Relaxed point defects in Ca2WO5 (P21/c)

Each is one defect in a periodic cell, named by the atoms that it adds and removes. Nearby atoms may have rearranged, and its site needn't be the most stable one. Unless it was free, the lattice is the bulk crystal's, which may come from another functional.

O in place of one Ca atom (Ca31O81W16, charge -3, atomic moments summing to 0.9 μB), loosely relaxed in r2SCAN:
128
Lattice="-3.8106 0 -10.4538 7.4344 -10.569 0.0015 -7.4344 -10.569 -0.0015" pbc="T T T"
O -5.651 -11.3 -10.452
W -3.754 -10.573 -10.45
W -3.554 -15.999 -10.429
W -0.192 -15.877 -10.413
O -1.906 -14.875 -10.439
W -11.155 -10.567 -10.435
W -7.467 -10.581 -10.448
O -9.366 -9.996 -10.438
O -1.954 -9.901 -10.44
W -3.824 -5.31 -10.439
O -1.943 -4.646 -10.446
O -1.841 -17.148 -10.278
O 0.463 -14.22 -9.767
O -6.866 -8.966 -9.807
O -7.016 -14.239 -9.676
O 0.355 -8.944 -9.664
O -4.1 -14.49 -9.301
O 3.075 -9.243 -9.311
O -4.21 -9.146 -9.29
O -4.148 -3.855 -9.27
Ca -1.722 -13.1 -9.061
Ca -1.771 -7.864 -9.134
Ca -1.738 -2.636 -9.128
O -3.747 -16.973 -8.866
O -3.492 -11.641 -8.905
O -3.517 -6.379 -8.892
O -3.486 -1.116 -8.909
O -0.039 -16.54 -8.681
O -7.701 -11.393 -8.711
O -0.237 -11.387 -8.677
O -0.298 -6.117 -8.682
Ca -5.573 -12.848 -8.547
Ca 1.813 -12.797 -8.524
Ca -5.7 -7.497 -8.488
Ca 1.715 -7.51 -8.499
Ca -3.823 -15.45 -7.187
Ca -3.833 -10.123 -7.169
Ca 3.686 -10.107 -7.226
Ca -3.833 -4.876 -7.144
O -1.753 -8.756 -6.985
O -1.749 -3.465 -6.958
O -1.734 -19.379 -6.862
O -1.691 -14.031 -6.942
O -5.935 -14.304 -6.756
O 1.516 -14.28 -6.762
O -5.978 -9.015 -6.698
O 1.459 -9.014 -6.742
Ca -7.702 -10.557 -6.591
Ca -0.27 -10.525 -6.576
Ca -0.272 -5.225 -6.575
Ca -0.224 -15.809 -6.535
O -5.284 -11.789 -6.423
O 2.18 -11.767 -6.411
O -5.275 -6.513 -6.356
O 2.169 -6.503 -6.356
O -2.456 -16.877 -5.955
O -2.478 -11.592 -5.988
O -2.458 -6.32 -5.969
O -2.448 -1.042 -5.965
O -0.048 -7.26 -5.276
W -1.83 -18.498 -5.242
O -0.055 -17.825 -5.207
O -3.786 -13.899 -5.232
W -5.739 -13.192 -5.229
W -2.015 -13.234 -5.216
W 1.706 -13.176 -5.227
O -7.519 -12.549 -5.215
O -0.085 -12.512 -5.235
O -3.751 -8.6 -5.189
O 3.666 -8.635 -5.222
W -5.56 -7.963 -5.163
W 1.893 -7.98 -5.225
W -1.827 -7.914 -5.239
O -3.793 -3.371 -5.167
W -2.03 -2.702 -5.191
O -1.382 -9.579 -4.49
O -1.35 -4.29 -4.471
O -1.403 -20.113 -4.354
O -1.414 -14.824 -4.437
O -5.981 -14.662 -4.064
O 1.347 -14.622 -4.088
O -5.968 -9.371 -3.982
O 1.419 -9.386 -4.042
Ca -3.593 -15.943 -3.886
Ca 3.912 -10.615 -3.877
Ca -3.584 -10.604 -3.832
O -5.294 -12.155 -3.716
O 2.153 -12.129 -3.721
O 2.084 -6.883 -3.682
O -5.393 -6.844 -3.659
Ca -3.558 -5.439 -3.651
O -2.165 -17.686 -3.471
O -2.083 -12.393 -3.474
O -1.999 -7.146 -3.484
O -2.093 -1.854 -3.471
Ca -0.1 -16.296 -3.266
Ca -0.04 -11.018 -3.273
Ca 0.02 -5.755 -3.268
Ca -7.449 -11.005 -3.237
Ca 1.831 -13.632 -1.951
Ca -5.583 -13.67 -1.924
Ca 1.842 -8.393 -1.932
O -3.544 -15.049 -1.756
O -3.591 -4.285 -1.75
O 3.906 -9.766 -1.735
O -3.546 -9.748 -1.748
Ca -5.597 -8.252 -1.682
O -0.296 -20.107 -1.511
O -0.224 -14.862 -1.474
O -0.293 -9.528 -1.542
O -0.274 -4.256 -1.547
Ca -2.016 -18.54 -1.356
O 0.054 -17.384 -1.304
Ca -1.98 -13.344 -1.325
Ca -1.958 -7.993 -1.319
O -3.857 -6.697 -1.298
Ca -2.022 -2.749 -1.313
O 0.335 -12.022 -1.181
O 0.312 -1.502 -1.166
O 0.376 -6.783 -1.142
O -4.185 -12.215 -0.8
O 3.099 -12.15 -0.718
O 3.17 -6.931 -0.747
O -1.881 -16.512 -0.009
W -3.642 -15.894 -0.006
O 5.558 -11.295 -0.023
W 3.801 -10.599 -0.001
O -1.842 -5.923 -0.016

O in place of one W atom (Ca32O81W15, charge +2, atomic moments summing to 1.7 μB), loosely relaxed in r2SCAN:
128
Lattice="-3.8106 0 -10.4538 7.4344 -10.569 0.0015 -7.4344 -10.569 -0.0015" pbc="T T T"
W -3.894 -15.933 -10.441
W -0.148 -15.825 -10.436
O -1.951 -15.278 -10.406
W -0.011 -10.679 -10.407
O -5.648 -5.859 -10.395
W -3.862 -5.237 -10.437
O -2.157 -9.793 -10.343
O -8.819 -9.497 -10.119
O -6.945 -14.206 -9.783
O 0.445 -14.194 -9.749
O -6.227 -9.031 -9.723
O 0.452 -8.983 -9.649
O -4.803 -9.269 -9.392
O -4.094 -14.448 -9.287
O -4.033 -3.712 -9.269
O 3.57 -10.516 -9.163
O -3.998 -19.778 -9.14
Ca -1.795 -13.177 -9.093
Ca -1.636 -7.807 -9.094
Ca -1.622 -2.632 -9.084
O -3.54 -11.584 -8.966
Ca -1.769 -18.25 -8.875
O -3.627 -16.992 -8.868
O -3.487 -6.337 -8.922
O -7.554 -11.433 -8.719
O -0.353 -11.41 -8.666
O -0.218 -6.037 -8.704
O -0.215 -16.597 -8.624
Ca -5.572 -12.79 -8.551
Ca 1.735 -12.772 -8.532
Ca 1.724 -7.475 -8.427
Ca -5.617 -7.267 -8.372
Ca -3.794 -15.428 -7.158
Ca -3.854 -10.118 -7.179
Ca -3.749 -4.799 -7.177
O -1.723 -14.042 -6.962
O -1.794 -8.727 -7.007
O -1.709 -3.499 -7.002
O -1.709 -19.321 -6.872
Ca 3.63 -10.05 -6.91
O -5.893 -14.287 -6.801
O 1.506 -14.289 -6.803
O 1.505 -8.997 -6.7
O -5.958 -8.916 -6.726
Ca -7.65 -10.526 -6.643
Ca -0.316 -10.475 -6.604
Ca -0.238 -15.761 -6.454
Ca -0.223 -5.211 -6.53
O -5.266 -11.755 -6.405
O 2.243 -11.805 -6.44
O 2.196 -6.482 -6.333
O -5.185 -6.43 -6.235
O -2.363 -1.048 -6.146
O -2.48 -11.593 -6.002
O -2.412 -6.293 -6.016
O -2.423 -16.879 -5.949
W -5.688 -13.207 -5.265
W 1.726 -13.201 -5.27
O -7.499 -12.565 -5.282
O -0.067 -12.528 -5.291
O -3.772 -3.322 -5.254
W -1.991 -2.666 -5.261
O -0.054 -17.824 -5.156
O -3.772 -13.905 -5.221
W -1.986 -13.232 -5.24
O -3.769 -8.603 -5.197
W -1.956 -7.923 -5.238
W 1.752 -7.894 -5.16
O -0.07 -7.249 -5.219
W -1.92 -18.495 -5.139
O 3.669 -8.548 -5.113
W -5.647 -7.918 -5.145
O -1.348 -9.548 -4.534
O -1.377 -4.253 -4.49
O -1.43 -20.127 -4.366
O -1.373 -14.814 -4.429
O -6.026 -14.671 -4.113
O 1.432 -14.687 -4.128
O -5.96 -9.385 -4.003
O 1.472 -9.373 -4.011
Ca -3.576 -15.939 -3.906
Ca -3.568 -10.627 -3.898
Ca -3.626 -5.366 -3.948
Ca 3.792 -10.597 -3.767
O -5.299 -12.177 -3.714
O 2.114 -12.181 -3.722
O -5.311 -6.892 -3.586
O 2.078 -6.841 -3.636
O -2.145 -1.805 -3.561
O -2.077 -12.369 -3.509
Ca -7.458 -11.061 -3.473
O -2.111 -7.107 -3.505
O -2.069 -17.67 -3.399
Ca -0.027 -11.007 -3.374
Ca -0.049 -5.701 -3.277
Ca -0.005 -16.341 -3.24
Ca -5.611 -13.717 -2.014
Ca 1.831 -13.729 -1.997
Ca 1.785 -8.366 -1.89
O -3.557 -15.052 -1.789
Ca -5.483 -8.403 -1.81
O -3.58 -4.523 -1.761
O -3.446 -9.797 -1.738
O 3.782 -9.753 -1.677
O -0.348 -9.536 -1.575
O -0.121 -20.374 -1.495
O -0.274 -14.848 -1.517
Ca -2.019 -13.358 -1.452
O -0.309 -4.159 -1.519
Ca -1.979 -7.922 -1.358
Ca -2.145 -2.709 -1.416
O 0.121 -1.538 -1.398
Ca -2.114 -18.652 -1.291
O 0.339 -12.09 -1.284
O 0.352 -6.668 -1.152
O 0.404 -17.383 -1.094
O -6.883 -10.865 -0.929
O 2.972 -12.18 -0.717
O -4.475 -12.148 -0.72
O 3.194 -6.919 -0.736
O -4.089 -6.971 -0.644
W 0.021 -10.714 -0.162
O -1.861 -11.419 -0.141
W -3.689 -10.661 -0.05
O -1.88 -16.56 -0.047
O 5.42 -11.408 -0.035
W 3.67 -5.262 -0.03
O 1.886 -4.595 -0.003

O in place of one W atom (Ca32O81W15, charge +4), loosely relaxed in r2SCAN:
128
Lattice="-3.8106 0 -10.4538 7.4344 -10.569 0.0015 -7.4344 -10.569 -0.0015" pbc="T T T"
O -5.694 -16.516 -10.449
W -3.727 -15.883 -10.427
O -1.951 -15.238 -10.375
O -5.718 -11.261 -10.442
W -7.413 -5.279 -10.449
W -7.415 -10.612 -10.329
O -9.453 -9.545 -10.024
O 0.418 -14.166 -9.758
O 0.6 -8.952 -9.754
O -7.001 -14.196 -9.713
O -7.009 -8.949 -9.586
O -3.233 -20.434 -9.383
O -4.232 -14.495 -9.278
O -4.196 -9.103 -9.313
O -4.078 -3.695 -9.319
Ca -1.789 -7.816 -9.204
Ca -1.72 -13.106 -9.135
Ca -1.729 -2.588 -9.126
O -3.359 -0.622 -9.144
Ca -1.563 -18.183 -8.853
O -3.577 -17.053 -8.912
O -3.514 -11.615 -8.927
O -3.558 -6.278 -8.918
O -0.262 -11.343 -8.73
O -0.325 -6.068 -8.727
O -0.125 -16.516 -8.612
Ca 1.766 -12.742 -8.566
O -7.715 -11.413 -8.622
Ca -5.606 -12.776 -8.484
Ca -5.588 -7.442 -8.465
Ca 1.678 -7.365 -8.499
Ca -3.822 -15.425 -7.166
Ca -3.84 -10.088 -7.195
Ca -3.873 -4.755 -7.23
Ca 3.654 -10.092 -7.003
O -1.711 -8.705 -7.027
O -1.774 -3.497 -7.013
O -1.777 -19.294 -6.881
O -1.808 -13.758 -6.878
O 1.659 -8.948 -6.856
O -5.919 -14.259 -6.761
O 1.456 -14.211 -6.789
O -5.961 -8.968 -6.712
Ca -7.726 -10.463 -6.587
Ca -0.063 -10.479 -6.635
Ca -0.217 -5.197 -6.606
Ca -0.179 -15.745 -6.488
O 2.163 -11.746 -6.416
O 2.059 -6.409 -6.385
O -5.138 -11.775 -6.335
O -5.267 -6.44 -6.303
O -2.435 -16.822 -5.969
O -2.562 -6.282 -6.001
O -2.424 -1.039 -6.047
O -2.266 -11.065 -5.67
W -2.073 -7.867 -5.382
O -7.482 -12.576 -5.327
O -3.798 -8.598 -5.26
W 1.688 -7.891 -5.256
O -0.146 -7.314 -5.327
W -1.859 -2.672 -5.285
W -2.032 -18.468 -5.152
O -0.099 -17.801 -5.173
O -3.718 -13.815 -5.156
W -5.566 -13.23 -5.229
W 1.872 -13.214 -5.228
O -0.071 -12.52 -5.164
W -5.751 -7.885 -5.183
O -3.772 -3.32 -5.246
W -1.818 -13.246 -5.059
O 3.619 -8.578 -5.123
O -1.622 -10.052 -4.769
O -1.388 -4.322 -4.528
O -1.418 -20.071 -4.389
O -1.325 -14.823 -4.414
O 1.227 -9.361 -4.19
O -5.931 -14.702 -4.076
O 1.398 -14.658 -4.107
O -6.009 -9.349 -3.993
Ca -3.662 -15.903 -3.857
Ca -3.644 -5.338 -3.9
Ca 3.877 -10.663 -3.831
O -5.435 -12.157 -3.664
O 2.097 -12.129 -3.702
Ca -3.795 -10.587 -3.746
O 2.082 -6.891 -3.722
O -5.305 -6.874 -3.63
O -2.113 -1.869 -3.562
Ca -7.507 -11.07 -3.502
O -2.027 -7.37 -3.55
O -2.128 -17.617 -3.447
O -2.175 -12.392 -3.414
Ca -0.034 -5.74 -3.284
Ca -0.007 -16.354 -3.213
Ca -0.051 -11.04 -3.248
Ca -5.526 -13.714 -1.982
Ca 1.831 -8.382 -1.986
Ca 1.773 -13.643 -1.937
O -3.509 -15.004 -1.758
O 3.899 -9.738 -1.774
Ca -5.605 -8.313 -1.824
O -3.617 -4.52 -1.763
O -3.717 -9.72 -1.593
O -0.376 -4.229 -1.559
O -0.279 -14.854 -1.512
O -0.351 -9.515 -1.545
O 0.082 -1.706 -1.493
O -7.492 -10.024 -1.366
Ca -2.18 -2.73 -1.42
Ca -2.145 -18.523 -1.331
Ca -1.98 -13.302 -1.276
Ca -2.084 -8.024 -1.276
O 0.21 -17.416 -1.144
O 0.273 -12.023 -1.14
O 0.438 -6.689 -1.131
O -6.805 -11.126 -1.028
O 3.101 -12.161 -0.786
O 3.18 -6.885 -0.79
O -4.455 -12.106 -0.645
O -4.272 -6.91 -0.606
O 5.543 -11.416 -0.078
O -1.843 -5.939 -0.05
W -3.645 -15.849 -0.021
W 3.934 -10.644 -0.039
W 0.167 -10.501 -0.002
O 1.89 -9.849 -0.024
W 0.096 -5.209 -0.029
O 1.885 -4.581 -0.047

O in place of one W atom (Ca32O81W15, charge -2), loosely relaxed in r2SCAN:
128
Lattice="-3.8106 0 -10.4538 7.4344 -10.569 0.0015 -7.4344 -10.569 -0.0015" pbc="T T T"
W -3.91 -15.891 -10.43
O -1.916 -15.21 -10.389
O 1.718 -11.228 -10.449
W -3.959 -10.661 -10.43
W -0.119 -10.585 -10.441
W -11.142 -10.473 -10.4
O -1.921 -9.92 -10.416
O -9.508 -9.763 -10.398
O -5.688 -5.896 -10.404
W -3.868 -5.259 -10.448
O -1.963 -4.522 -10.426
W -0.106 -15.731 -10.305
O -5.602 -11.324 -10.335
O -7.212 -8.17 -10.119
O -6.99 -14.152 -9.773
O 0.415 -8.921 -9.716
O 0.482 -14.179 -9.634
O -4.132 -14.404 -9.29
O -4.208 -9.098 -9.332
O -4.266 -3.838 -9.301
O -4.255 -19.674 -9.177
Ca -1.754 -7.899 -9.155
Ca -1.798 -13.106 -9.086
Ca -1.868 -18.474 -9.044
O -3.545 -16.917 -8.876
O -3.42 -11.597 -8.871
O -3.441 -6.318 -8.933
Ca -1.644 -2.368 -8.933
O -3.536 -1.046 -8.87
O -0.264 -11.396 -8.669
O -0.267 -6.052 -8.73
O -0.304 -16.613 -8.648
Ca 1.832 -12.653 -8.472
Ca -5.611 -7.471 -8.541
Ca 1.749 -7.497 -8.489
Ca -5.718 -12.698 -8.445
O -7.608 -11.65 -8.192
Ca -3.797 -15.412 -7.16
Ca -3.768 -10.105 -7.209
Ca -3.811 -4.848 -7.18
Ca 3.652 -10.116 -7.135
O -1.706 -14.105 -7.013
O -1.735 -8.719 -6.987
O -1.708 -19.293 -6.909
O -1.806 -3.521 -6.94
O 1.514 -14.27 -6.778
O -5.872 -8.985 -6.804
O -6.006 -14.301 -6.704
O 1.481 -9.01 -6.737
Ca -0.277 -10.501 -6.571
Ca -0.322 -5.271 -6.57
Ca -0.198 -15.828 -6.502
Ca -7.635 -10.495 -6.46
O -5.333 -6.467 -6.407
O 2.154 -6.486 -6.379
O -5.079 -11.808 -6.258
O 2.265 -11.778 -6.319
O -2.383 -11.636 -6.037
O -2.491 -6.336 -5.966
O -2.5 -16.876 -5.933
O -2.463 -1.045 -5.914
W -1.786 -13.247 -5.273
O -7.496 -12.601 -5.253
O 0.004 -12.565 -5.327
W -1.986 -18.508 -5.176
O -0.08 -17.837 -5.203
O -3.71 -13.884 -5.185
W -5.556 -13.27 -5.2
W 1.902 -13.269 -5.223
O -3.785 -8.67 -5.196
O 3.644 -8.602 -5.202
W -1.992 -7.985 -5.201
W -5.691 -7.939 -5.229
W 1.727 -7.915 -5.212
O -0.084 -7.257 -5.216
O -3.746 -3.373 -5.188
W -1.833 -2.647 -5.222
O -1.3 -14.895 -4.522
O -1.339 -9.585 -4.517
O -1.479 -20.119 -4.377
O -1.353 -4.307 -4.449
O 1.449 -14.707 -4.062
O -6.171 -9.375 -4.148
O 1.443 -9.391 -4.061
O -5.838 -14.697 -3.959
Ca -3.595 -10.902 -4.015
Ca 3.822 -10.667 -3.879
Ca -3.523 -5.362 -3.881
Ca -3.586 -15.897 -3.846
O 2.094 -12.194 -3.668
O -5.563 -12.127 -3.711
O -5.247 -6.926 -3.691
O 2.128 -6.893 -3.673
O -1.912 -12.474 -3.549
O -2.069 -7.133 -3.486
O -2.073 -17.648 -3.435
O -2.117 -1.889 -3.443
Ca 0.026 -11.051 -3.28
Ca 0.044 -5.705 -3.264
Ca 0.008 -16.341 -3.244
Ca -7.568 -11.016 -3.201
O -3.555 -9.537 -2.268
Ca 1.814 -13.678 -1.926
Ca -5.573 -13.531 -1.915
Ca -5.602 -8.476 -1.929
Ca 1.804 -8.426 -1.916
O -3.839 -11.873 -1.759
O 3.853 -9.783 -1.768
O -3.515 -14.986 -1.746
O -3.564 -4.616 -1.678
O -0.249 -9.568 -1.561
O -0.383 -20.045 -1.508
O -0.287 -14.824 -1.525
O -0.275 -4.188 -1.537
Ca -1.924 -8.082 -1.407
Ca -2.152 -18.604 -1.332
Ca -1.961 -13.184 -1.315
Ca -2.01 -2.648 -1.289
O 0.37 -12.076 -1.167
O -3.768 -10.547 -1.191
O 0.32 -6.725 -1.166
O 0.513 -17.285 -1.098
O 0.371 -1.421 -1.106
O 3.155 -6.847 -0.784
O 3.188 -12.255 -0.725
O -4.08 -7.16 -0.519
O -1.88 -16.532 -0.025
W 3.622 -5.202 -0.012

O in place of one W atom (Ca32O81W15, charge -4), loosely relaxed in r2SCAN:
128
Lattice="-3.8106 0 -10.4538 7.4344 -10.569 0.0015 -7.4344 -10.569 -0.0015" pbc="T T T"
O -5.707 -16.517 -10.407
W -3.906 -15.889 -10.43
O -1.973 -15.108 -10.45
W -3.918 -10.645 -10.383
W -11.149 -10.478 -10.441
O -1.964 -4.519 -10.432
O -5.539 -11.357 -10.235
O -7.004 -14.155 -9.766
O 0.464 -14.167 -9.75
O 0.406 -8.895 -9.716
O -6.839 -8.591 -9.673
O -4.248 -14.454 -9.268
O -4.234 -3.85 -9.278
O -4.336 -19.73 -9.235
O -3.953 -9.124 -9.209
Ca -8.826 -8.017 -9.152
Ca -1.677 -13.122 -9.122
Ca -1.783 -7.938 -9.133
O -3.4 -16.947 -8.971
Ca -1.677 -2.428 -8.956
O -3.326 -11.641 -8.866
O -3.425 -6.304 -8.932
O -3.522 -1.048 -8.905
O -0.296 -16.537 -8.726
O -0.237 -11.363 -8.689
O -0.303 -6.062 -8.718
Ca 1.813 -12.699 -8.536
Ca -5.475 -7.539 -8.516
Ca 1.76 -7.498 -8.511
Ca -5.733 -12.734 -8.423
O -7.639 -11.766 -8.136
Ca -3.763 -15.442 -7.202
Ca -3.717 -10.156 -7.175
Ca 3.653 -10.111 -7.187
Ca -3.82 -4.858 -7.179
O -1.708 -14.079 -7.005
O -1.702 -19.297 -6.923
O -1.721 -8.727 -6.939
O -1.823 -3.543 -6.932
O 1.494 -14.262 -6.783
O -6.029 -14.342 -6.679
O -5.778 -9.022 -6.745
O 1.478 -9.006 -6.736
Ca -0.192 -15.837 -6.572
Ca -0.259 -10.502 -6.575
Ca -0.356 -5.297 -6.563
Ca -7.604 -10.489 -6.506
O 2.245 -11.778 -6.37
O -5.345 -6.452 -6.386
O 2.163 -6.496 -6.404
O -5.089 -11.842 -6.264
O -2.502 -16.872 -5.951
O -2.392 -11.631 -5.992
O -2.493 -6.35 -5.939
O -2.476 -1.053 -5.934
W -1.773 -13.24 -5.261
O -7.496 -12.603 -5.251
O -0.005 -12.549 -5.316
W -2.006 -18.518 -5.209
O -0.093 -17.824 -5.237
O -3.712 -13.905 -5.191
W -5.552 -13.306 -5.204
W 1.912 -13.254 -5.241
O 3.637 -8.616 -5.23
W -5.723 -7.924 -5.223
W 1.709 -7.903 -5.214
O -0.08 -7.248 -5.186
O -3.752 -3.372 -5.19
W -1.828 -2.643 -5.225
O -3.783 -8.682 -5.127
W -2.027 -7.997 -5.14
O -1.318 -14.892 -4.523
O -1.332 -9.597 -4.489
O -1.481 -20.12 -4.403
O -1.356 -4.302 -4.439
O 1.432 -14.673 -4.078
O -6.215 -9.347 -4.129
O -5.849 -14.72 -3.951
Ca -3.62 -10.916 -3.963
O 1.442 -9.373 -4.045
Ca 3.838 -10.643 -3.884
Ca -3.576 -15.891 -3.836
Ca -3.528 -5.357 -3.838
O -5.556 -12.156 -3.712
O 2.09 -12.154 -3.704
O -5.261 -6.898 -3.708
O 2.155 -6.887 -3.69
O -2.081 -17.651 -3.468
O -1.927 -12.471 -3.522
O -2.122 -1.871 -3.464
O -2.067 -7.151 -3.441
Ca -0.024 -16.293 -3.266
Ca -7.566 -11.032 -3.222
Ca 0.008 -11.01 -3.236
Ca 0.014 -5.736 -3.23
O -3.834 -9.596 -2.212
Ca -5.607 -13.567 -1.9
Ca 1.811 -13.648 -1.943
Ca -5.76 -8.378 -1.947
Ca 1.807 -8.411 -1.904
O 3.905 -9.731 -1.789
O -3.549 -4.412 -1.774
O -3.502 -14.99 -1.741
O -3.908 -11.953 -1.657
O -0.433 -20.078 -1.55
O -0.281 -14.787 -1.531
O -0.342 -9.521 -1.474
O -0.275 -4.188 -1.541
Ca -2.089 -18.528 -1.33
Ca -1.959 -13.183 -1.268
Ca -2.058 -2.674 -1.294
O 0.257 -17.301 -1.211
O 0.387 -12.023 -1.18
O -3.574 -10.628 -1.155
Ca -2.273 -8.18 -1.197
O 0.434 -6.693 -1.14
O 0.342 -1.436 -1.139
O 3.17 -12.188 -0.772
O -4.335 -6.815 -0.814
O 3.182 -6.845 -0.8
O -5.71 -9.749 -0.052
W 3.62 -15.799 -0.006
O 5.529 -11.24 -0.028
W 3.722 -10.556 -0.027
O 1.916 -9.907 -0.042
O -1.882 -5.922 -0.05
W -0.109 -5.284 -0.003
W 3.603 -5.205 0.001

O in place of one W atom (Ca32O81W15, charge -6), loosely relaxed in r2SCAN:
128
Lattice="-3.8106 0 -10.4538 7.4344 -10.569 0.0015 -7.4344 -10.569 -0.0015" pbc="T T T"
O -5.677 -16.586 -10.392
W -3.896 -15.88 -10.44
W -0.185 -15.781 -10.441
W -3.934 -10.625 -10.408
W -0.195 -5.277 -10.404
O -1.958 -4.604 -10.428
O -5.597 -11.251 -10.336
O 0.463 -14.14 -9.734
O 0.468 -8.93 -9.709
O -6.907 -8.577 -9.596
O -6.973 -14.381 -9.519
O -4.239 -14.435 -9.274
O -4.227 -3.846 -9.3
O -4.226 -19.698 -9.249
O -3.965 -9.116 -9.219
Ca -8.898 -8.005 -9.187
Ca -1.697 -13.106 -9.115
Ca -1.769 -7.952 -9.129
O -3.389 -16.909 -8.951
Ca -9.035 -12.947 -9.041
O -3.391 -11.64 -8.882
O -3.444 -6.32 -8.935
O -3.51 -1.044 -8.922
O -0.35 -16.498 -8.711
O -0.252 -11.366 -8.68
O -0.279 -6.215 -8.672
Ca -5.717 -12.703 -8.458
Ca 1.828 -12.69 -8.544
Ca -5.49 -7.532 -8.522
Ca 1.801 -7.504 -8.512
O -7.598 -11.766 -8.066
Ca -3.766 -15.395 -7.205
Ca -3.708 -10.138 -7.159
Ca 3.669 -10.103 -7.201
Ca -3.817 -4.837 -7.196
O -1.715 -14.05 -6.999
O -1.705 -8.725 -6.954
O -1.844 -3.51 -6.953
O -1.709 -19.268 -6.932
O 1.51 -14.243 -6.792
O -5.761 -9 -6.752
O -5.996 -14.324 -6.673
O 1.509 -9.001 -6.744
Ca -0.199 -15.79 -6.567
Ca -0.247 -10.485 -6.573
Ca -0.339 -5.25 -6.628
Ca -7.582 -10.439 -6.503
O 2.249 -11.755 -6.378
O 2.21 -6.489 -6.411
O -5.376 -6.416 -6.431
O -5.075 -11.837 -6.311
O -2.36 -11.599 -6.012
O -2.459 -6.313 -5.989
O -2.52 -16.838 -5.938
O -2.492 -1.018 -5.925
O -0.099 -17.791 -5.255
O -7.513 -12.594 -5.301
O 0.006 -12.527 -5.321
W -1.841 -2.624 -5.254
W -1.995 -18.481 -5.22
O -3.7 -13.844 -5.153
W -5.561 -13.245 -5.201
W -1.809 -13.195 -5.235
W 1.888 -13.226 -5.243
O -3.774 -8.587 -5.182
O 3.651 -8.599 -5.237
W -2.007 -7.959 -5.156
W -5.699 -7.883 -5.237
W 1.729 -7.882 -5.228
O -0.046 -7.211 -5.238
O -3.762 -3.359 -5.189
O -1.319 -14.865 -4.524
O -1.292 -9.547 -4.516
O -1.349 -4.272 -4.454
O -1.488 -20.086 -4.403
O -6.227 -9.296 -4.157
O 1.405 -14.637 -4.079
O 1.459 -9.358 -4.06
O -5.812 -14.703 -3.967
Ca 3.837 -10.622 -3.897
Ca -3.571 -15.856 -3.833
O -5.658 -12.091 -3.755
O -5.271 -6.815 -3.752
Ca -3.486 -5.329 -3.834
O 2.107 -12.135 -3.702
Ca -3.643 -10.779 -3.706
O 2.174 -6.876 -3.691
O -2.079 -17.63 -3.466
O -1.867 -12.427 -3.514
O -1.986 -7.07 -3.494
O -2.124 -1.848 -3.475
Ca -0.03 -16.279 -3.263
Ca 0.029 -5.717 -3.258
Ca -7.608 -10.981 -3.225
Ca 0.018 -10.989 -3.24
O -3.711 -9.219 -2.388
Ca -5.611 -8.38 -1.985
Ca -5.669 -13.58 -1.88
Ca 1.804 -13.636 -1.939
O -3.952 -12.177 -1.929
Ca 1.809 -8.407 -1.901
O 3.907 -9.738 -1.792
O -3.545 -4.397 -1.77
O -3.419 -15.139 -1.663
O -0.426 -20.045 -1.532
O -0.327 -14.769 -1.522
O -0.29 -9.494 -1.495
O -0.314 -4.206 -1.546
Ca -2.102 -18.532 -1.333
Ca -2.095 -13.178 -1.251
Ca -2.05 -2.65 -1.301
O 0.324 -17.264 -1.211
O 0.411 -12.004 -1.172
Ca -2.316 -8.229 -1.178
O 0.416 -6.692 -1.167
O 0.246 -1.427 -1.187
O 3.184 -12.191 -0.779
O -4.359 -6.777 -0.773
O 3.157 -6.952 -0.716
O -4.205 -12.525 -0.538
O -5.629 -9.846 -0.107
O 1.835 -15.066 -0.009
O 5.533 -11.238 0
W 3.736 -10.56 -0.02
W -7.287 -10.48 -0.016
O 1.929 -9.908 -0.022
O -1.895 -5.914 -0.017
W -0.102 -5.299 -0.007
